Relaxed point defects in Tl4CaTe3 (I4/mcm)

Each is one defect in a periodic cell, named by the atoms that it adds and removes. Nearby atoms may have rearranged, and its site needn't be the most stable one. Unless it was free, the lattice is the bulk crystal's, which may come from another functional.

Tl in place of one Te atom (Ca8Te23Tl33, charge -3), relaxed in r2SCAN+rVV10:
64
Lattice="-8.8446 -8.8446 0 8.8446 -8.8446 0 0 0 13.0062" pbc="T T T"
Te -1.576 -11.777 0.034
Ca 8.774 -8.88 0.003
Ca -0.019 -8.844 0.02
Te 1.431 -5.815 0.038
Ca 4.38 -4.465 0.011
Te -1.381 -3.005 0.066
Tl 1.342 -11.847 1.939
Tl 5.347 -10.293 1.854
Tl 2.998 -7.788 1.953
Tl -1.266 -14.462 2.086
Tl -3.213 -10.123 2.14
Tl -5.729 -7.644 2.133
Tl -1.288 -5.704 2.213
Tl 1.346 -3.067 2.195
Te -4.377 -13.197 3.277
Te -0.069 -8.882 3.285
Te -8.769 -8.793 3.27
Te -4.451 -4.485 3.261
Tl -1.462 -2.845 4.079
Tl -1.163 -11.932 4.349
Tl 3.122 -10.153 4.283
Tl 5.713 -7.703 4.27
Tl 1.417 -5.646 4.334
Tl 1.333 -14.391 4.364
Tl -5.656 -10.119 4.488
Tl -3.144 -7.601 4.472
Ca -0.003 -17.659 6.508
Te -1.52 -14.792 6.526
Ca -4.384 -13.295 6.517
Te 1.556 -11.745 6.478
Te -2.89 -10.327 6.528
Te 5.932 -10.294 6.521
Ca 0.021 -8.789 6.508
Te 2.954 -7.374 6.501
Te -5.896 -7.323 6.541
Te -1.438 -5.867 6.494
Ca -4.338 -4.389 6.495
Te 1.477 -2.979 6.469
Tl -5.719 -10.107 8.547
Tl 1.27 -14.428 8.628
Tl -1.19 -12.049 8.611
Tl -3.149 -7.527 8.572
Tl -1.264 -3.109 8.631
Tl 3.137 -10.065 8.674
Tl 1.42 -5.843 8.764
Tl 5.702 -7.542 8.858
Te -0.031 -8.84 9.746
Te -4.394 -4.496 9.727
Te -4.378 -13.213 9.764
Te -8.804 -8.814 9.755
Tl -3.149 -10.096 10.85
Tl -5.755 -7.613 10.809
Tl -1.201 -14.462 10.93
Tl -1.265 -5.712 10.853
Tl 1.293 -3.173 10.898
Tl 1.377 -12.02 11.046
Tl 5.563 -10.274 11.05
Tl 2.997 -7.75 11.082
Tl 2.971 -10.272 12.935
Te 1.5 -14.834 12.995
Te -5.918 -10.314 12.991
Te -2.9 -7.363 12.995
Te 5.915 -7.339 12.962
Ca -4.409 -4.472 12.991

Tl in place of one Te atom (Ca8Te23Tl33, charge +2, atomic moments summing to 0.4 μB), relaxed in r2SCAN+rVV10:
64
Lattice="-8.8446 -8.8446 0 8.8446 -8.8446 0 0 0 13.0062" pbc="T T T"
Ca -4.434 -13.251 0.025
Te -5.912 -10.323 0.047
Te 5.786 -7.499 0.008
Te -3.002 -7.391 0.012
Ca -4.352 -4.519 0.013
Te -1.525 -2.936 0.01
Tl 1.402 -12.009 1.907
Tl -1.344 -14.529 2.114
Tl -5.749 -7.635 2.141
Tl 3.026 -7.501 2.136
Tl -1.334 -5.669 2.123
Tl 1.226 -3.147 2.095
Tl -3.115 -10.2 2.156
Tl 5.888 -10.141 2.292
Te 4.403 -13.251 3.244
Te 0.014 -8.882 3.217
Te 8.811 -8.857 3.222
Te 4.399 -4.476 3.243
Tl 1.295 -14.45 4.377
Tl -1.109 -11.936 4.373
Tl -5.699 -10.207 4.352
Tl 3.153 -10.151 4.427
Tl -3.143 -7.619 4.411
Tl 1.259 -5.671 4.437
Tl 5.648 -7.556 4.45
Tl -1.243 -3.214 4.473
Te -2.885 -10.365 6.443
Te -1.473 -14.729 6.511
Ca -4.404 -13.258 6.513
Ca 4.395 -13.275 6.531
Te 5.889 -10.34 6.478
Ca 0.012 -8.843 6.515
Ca 8.817 -8.841 6.46
Te -5.965 -7.342 6.473
Te 2.927 -7.348 6.535
Te -1.512 -5.921 6.529
Te 1.485 -2.944 6.494
Te 1.465 -11.799 6.578
Tl -5.746 -10.043 8.548
Tl -1.283 -3.211 8.543
Tl 3.098 -10.032 8.649
Tl -3.13 -7.634 8.606
Tl 5.699 -7.566 8.554
Tl 1.22 -5.706 8.611
Tl 1.251 -14.647 8.662
Tl -1.266 -11.962 8.674
Te -0.001 -17.671 9.747
Te 0.001 -8.833 9.788
Te -4.426 -4.471 9.789
Te 4.412 -4.428 9.786
Tl 5.892 -10.112 10.757
Tl 3.158 -7.329 10.809
Tl -1.351 -14.582 10.92
Tl 1.426 -12.157 10.928
Tl -3.187 -10.146 10.918
Tl -5.655 -7.573 10.901
Tl -1.325 -5.699 10.878
Tl 1.303 -3.154 10.905
Tl 3.258 -9.898 12.881
Te 1.479 -14.754 12.995
Te -1.438 -11.779 12.989
Ca -0.157 -8.727 12.989
Te 1.461 -5.854 12.978
Ca 0.006 -0.022 12.995

Tl in place of one Te atom (Ca8Te23Tl33, charge -2, atomic moments summing to 0.5 μB), relaxed in r2SCAN+rVV10:
64
Lattice="-8.8446 -8.8446 0 8.8446 -8.8446 0 0 0 13.0062" pbc="T T T"
Te 1.497 -14.804 0.001
Te -1.559 -11.797 0.022
Te -5.907 -10.304 0.003
Ca 8.798 -8.849 0.025
Te 1.444 -5.802 -0.001
Te -1.383 -2.98 0.05
Tl 1.318 -11.916 1.914
Tl 5.402 -10.284 1.864
Tl 2.978 -7.746 1.949
Tl -1.308 -14.475 2.118
Tl -5.731 -7.644 2.133
Tl -3.172 -10.138 2.16
Tl -1.275 -5.695 2.165
Tl 1.32 -3.077 2.16
Te -4.385 -13.213 3.252
Te -0.043 -8.878 3.27
Te -8.778 -8.806 3.276
Te -4.423 -4.447 3.26
Tl -1.405 -2.937 4.176
Tl 3.144 -10.132 4.339
Tl 5.726 -7.723 4.283
Tl 1.39 -5.647 4.347
Tl 1.336 -14.43 4.358
Tl -1.137 -11.931 4.363
Tl -3.142 -7.571 4.449
Tl -5.665 -10.134 4.451
Ca 0.007 -17.666 6.52
Te -1.512 -14.792 6.519
Ca -4.378 -13.284 6.486
Te 1.527 -11.753 6.488
Te -2.894 -10.32 6.492
Te 5.92 -10.305 6.515
Ca 0.019 -8.781 6.513
Te 2.95 -7.36 6.512
Te -5.895 -7.323 6.528
Te -1.451 -5.863 6.515
Ca -4.365 -4.396 6.503
Te 1.486 -2.968 6.477
Tl -1.208 -12.047 8.598
Tl -5.704 -10.108 8.553
Tl -3.154 -7.549 8.567
Tl -1.268 -3.146 8.605
Tl 1.303 -14.453 8.656
Tl 3.091 -10.1 8.69
Tl 5.627 -7.562 8.744
Tl 1.454 -5.795 8.79
Te -4.368 -13.214 9.74
Te -0.033 -8.829 9.748
Te -4.407 -4.464 9.743
Te -8.798 -8.799 9.768
Tl -1.271 -5.714 10.841
Tl -1.257 -14.552 10.87
Tl -3.142 -10.103 10.861
Tl -5.718 -7.605 10.854
Tl 1.265 -3.098 10.896
Tl 5.622 -10.21 11.046
Tl 1.291 -12.046 11.108
Tl 3.017 -7.734 11.097
Tl 2.98 -10.264 12.952
Ca -0.04 -8.833 13.002
Te -2.908 -7.362 13.002
Te 5.915 -7.337 12.989
Ca -4.397 -4.477 12.998
Ca 4.39 -4.447 12.994

Ca in place of one Tl atom (Ca17Te48Tl63, charge +1), relaxed in r2SCAN+rVV10:
128
Lattice="-17.6891 0 0 0 -17.6891 0 -8.8446 -8.8446 13.0062" pbc="T T T"
Ca -0.008 -17.674 0.014
Te -11.81 -16.213 0.009
Te -7.398 -14.74 0.01
Ca -4.417 -13.271 0.004
Te -10.328 -11.791 0.019
Te -14.799 -10.36 0.041
Te -5.894 -10.328 0.002
Ca -8.851 -8.852 0.001
Te -11.81 -7.379 0.005
Te -2.957 -7.38 0.018
Ca -13.279 -4.421 0.001
Te -10.33 -2.952 0.007
Te -1.482 -2.961 0.028
Te -14.759 -1.469 0.001
Ca -8.862 -0.008 0.001
Te -16.232 -14.67 0.058
Te -1.398 -11.82 0.077
Tl -12 -18.996 2.11
Tl -3.156 -18.986 2.112
Tl -14.54 -16.402 2.119
Tl -5.709 -16.422 2.111
Tl -19.084 -14.597 2.147
Tl -10.185 -14.515 2.118
Ca -16.444 -12.028 2.055
Tl -7.596 -11.959 2.104
Tl -12.003 -10.129 2.104
Tl -3.136 -10.143 2.112
Tl -14.553 -7.575 2.103
Tl -5.708 -7.572 2.112
Tl -19.004 -5.67 2.109
Tl -10.165 -5.674 2.112
Tl -16.438 -3.112 2.106
Tl -7.602 -3.115 2.097
Te -13.517 -13.161 3.195
Te -17.593 -9.078 3.199
Te -17.717 -17.694 3.259
Te -8.878 -17.691 3.252
Te -4.418 -13.262 3.251
Te -8.87 -8.861 3.256
Te -13.268 -4.42 3.257
Te -4.41 -4.426 3.25
Tl -14.542 -19.005 4.392
Tl -5.697 -19.009 4.394
Tl -3.15 -16.467 4.43
Tl -11.96 -16.445 4.387
Tl -16.511 -14.606 4.422
Tl -7.599 -14.548 4.395
Tl -19.011 -12.038 4.403
Tl -10.139 -11.93 4.385
Tl -5.692 -10.156 4.385
Tl -11.957 -7.578 4.392
Tl -3.097 -7.59 4.369
Tl -16.396 -5.701 4.395
Tl -7.574 -5.696 4.389
Tl -18.983 -3.134 4.387
Tl -10.142 -3.124 4.396
Tl -14.478 -10.07 4.47
Te -20.619 -10.355 6.444
Ca -13.268 -22.104 6.514
Te -16.221 -20.653 6.506
Te -7.378 -20.638 6.507
Te -20.648 -19.177 6.494
Te -11.816 -19.133 6.485
Ca -17.707 -17.708 6.514
Ca -8.863 -17.682 6.507
Te -14.784 -16.198 6.474
Te -5.918 -16.215 6.512
Te -19.184 -14.751 6.517
Te -10.352 -14.729 6.49
Ca -13.291 -13.258 6.483
Ca -4.444 -13.271 6.508
Te -16.22 -11.789 6.521
Te -7.392 -11.784 6.503
Te -11.79 -10.315 6.521
Ca -17.688 -8.859 6.49
Ca -8.851 -8.838 6.515
Te -14.744 -7.359 6.542
Te -5.876 -7.388 6.478
Te -19.161 -5.915 6.495
Te -10.323 -5.895 6.508
Ca -4.424 -4.434 6.5
Tl -16.427 -23.406 8.62
Tl -7.565 -23.418 8.587
Tl -18.981 -20.84 8.62
Tl -10.135 -20.831 8.601
Tl -14.582 -18.96 8.625
Tl -23.416 -18.934 8.601
Tl -20.865 -16.386 8.627
Tl -12.006 -16.376 8.612
Tl -16.406 -14.568 8.632
Tl -7.576 -14.558 8.619
Tl -18.974 -11.997 8.619
Tl -10.137 -12.003 8.616
Tl -23.434 -10.079 8.608
Tl -14.585 -10.098 8.636
Tl -20.857 -7.549 8.598
Tl -12.015 -7.527 8.629
Te -22.13 -22.127 9.747
Te -13.274 -22.112 9.768
Te -17.693 -17.69 9.759
Te -8.852 -17.675 9.751
Te -22.144 -13.278 9.756
Te -13.291 -13.293 9.751
Te -17.693 -8.839 9.751
Te -8.828 -8.825 9.774
Tl -7.529 -20.838 10.846
Tl -18.959 -23.425 10.902
Tl -10.081 -23.41 10.919
Tl -16.39 -20.861 10.9
Tl -20.858 -18.969 10.918
Tl -11.962 -18.968 10.928
Tl -23.403 -16.384 10.901
Tl -14.556 -16.411 10.908
Tl -18.952 -14.58 10.909
Tl -10.11 -14.568 10.919
Tl -16.389 -12.015 10.898
Tl -7.547 -12.007 10.892
Tl -20.851 -10.125 10.9
Tl -11.993 -10.133 10.896
Tl -23.404 -7.527 10.92
Tl -14.581 -7.544 10.892
Te -11.807 -25.067 12.993
Ca -22.098 -22.107 12.981
Ca -8.846 -17.672 12.988
Te -25.064 -14.738 13.003
Te -16.227 -14.748 13.002
Ca -13.283 -13.273 13.005
Te -14.748 -10.317 13.002

Tl in place of one Ca atom (Ca15Te48Tl65, charge -1), relaxed in r2SCAN+rVV10:
128
Lattice="-17.6891 0 0 0 -17.6891 0 -8.8446 -8.8446 13.0062" pbc="T T T"
Te -11.797 -16.222 0
Te -3.096 -16.151 0.008
Ca -4.441 -13.224 0
Te -10.314 -11.786 0.006
Te -1.47 -11.792 0.004
Te -5.909 -10.308 0
Ca -8.85 -8.843 0
Ca -0.004 -8.845 -0.001
Te -11.792 -7.379 0.002
Te -2.961 -7.393 0.005
Ca -13.257 -4.461 0.003
Ca -4.465 -4.438 0.006
Te -1.535 -3.091 0.018
Te -10.302 -2.956 0.011
Te -5.901 -1.466 0.001
Ca -8.849 0.001 0
Tl -12.002 -19.01 2.111
Tl -3.068 -18.947 2.063
Tl -14.624 -16.447 2.051
Tl -5.691 -16.379 2.118
Tl -18.96 -14.583 2.051
Tl -10.138 -14.551 2.103
Tl -16.411 -11.967 2.109
Tl -7.601 -11.949 2.115
Tl -11.977 -10.13 2.115
Tl -3.097 -10.12 2.111
Tl -14.579 -7.588 2.109
Tl -5.709 -7.577 2.118
Tl -19.031 -5.665 2.123
Tl -10.153 -5.678 2.12
Tl -7.604 -3.082 2.109
Tl -16.464 -3.032 2.064
Te -8.862 -8.852 3.216
Te -8.868 -17.697 3.253
Te -13.262 -13.272 3.255
Te -4.399 -13.253 3.255
Te -17.702 -8.859 3.254
Te -13.276 -4.419 3.259
Te -4.421 -4.391 3.261
Te -17.7 -17.692 3.422
Tl -14.552 -18.985 4.412
Tl -5.65 -18.994 4.376
Tl -11.993 -16.441 4.373
Tl -3.085 -16.444 4.407
Tl -16.428 -14.569 4.41
Tl -7.55 -14.542 4.396
Tl -18.981 -12.013 4.374
Tl -10.166 -12.012 4.379
Tl -14.525 -10.171 4.396
Tl -5.646 -10.178 4.381
Tl -11.996 -7.567 4.387
Tl -3.11 -7.578 4.397
Tl -16.423 -5.668 4.38
Tl -7.544 -5.66 4.387
Tl -18.969 -3.095 4.406
Tl -10.151 -3.119 4.391
Ca -8.848 -8.843 6.412
Ca -13.271 -22.111 6.506
Ca -4.427 -22.111 6.505
Te -16.216 -20.647 6.529
Te -7.372 -20.627 6.486
Te -20.653 -19.166 6.518
Te -11.793 -19.165 6.513
Ca -8.851 -17.686 6.502
Te -14.738 -16.212 6.536
Te -5.907 -16.212 6.534
Te -19.17 -14.734 6.528
Te -10.328 -14.747 6.482
Ca -13.271 -13.266 6.505
Ca -4.426 -13.266 6.504
Te -16.215 -11.785 6.524
Te -7.372 -11.799 6.477
Te -20.633 -10.32 6.473
Te -11.804 -10.319 6.47
Ca -17.691 -8.846 6.503
Te -14.75 -7.365 6.496
Te -5.889 -7.367 6.49
Te -19.169 -5.905 6.523
Te -10.326 -5.886 6.481
Ca -17.694 -17.689 6.594
Tl -16.393 -23.415 8.617
Tl -7.578 -23.44 8.601
Tl -18.997 -20.869 8.623
Tl -10.117 -20.862 8.628
Tl -23.434 -18.95 8.611
Tl -14.548 -18.964 8.621
Tl -20.894 -16.355 8.628
Tl -12.013 -16.362 8.612
Tl -16.377 -14.522 8.628
Tl -7.563 -14.523 8.632
Tl -18.989 -11.991 8.61
Tl -10.113 -11.962 8.596
Tl -23.458 -10.088 8.6
Tl -14.551 -10.088 8.633
Tl -11.986 -7.55 8.597
Tl -20.891 -7.541 8.63
Te -8.839 -8.842 9.583
Te -22.122 -22.139 9.749
Te -13.264 -22.112 9.751
Te -17.682 -17.679 9.791
Te -8.842 -17.673 9.752
Te -22.143 -13.281 9.751
Te -13.283 -13.259 9.753
Te -17.677 -8.837 9.753
Tl -10.08 -23.498 10.944
Tl -18.939 -23.45 10.897
Tl -16.387 -20.854 10.886
Tl -7.509 -20.871 10.885
Tl -20.836 -18.958 10.889
Tl -11.965 -18.948 10.899
Tl -23.442 -16.409 10.898
Tl -14.563 -16.401 10.891
Tl -18.94 -14.582 10.894
Tl -10.133 -14.564 10.9
Tl -16.402 -11.981 10.903
Tl -20.851 -10.155 10.887
Tl -23.472 -7.582 10.941
Tl -14.541 -7.52 10.895
Tl -7.581 -11.954 10.956
Tl -11.921 -10.086 10.957
Te -16.241 -23.575 12.996
Te -25.007 -23.442 12.99
Ca -22.078 -22.095 13.004
Te -23.583 -19.141 13.002
Te -25.072 -14.742 13.004
Te -16.228 -14.745 13
Te -23.449 -10.378 12.996
Tl -8.849 -8.843 13.004
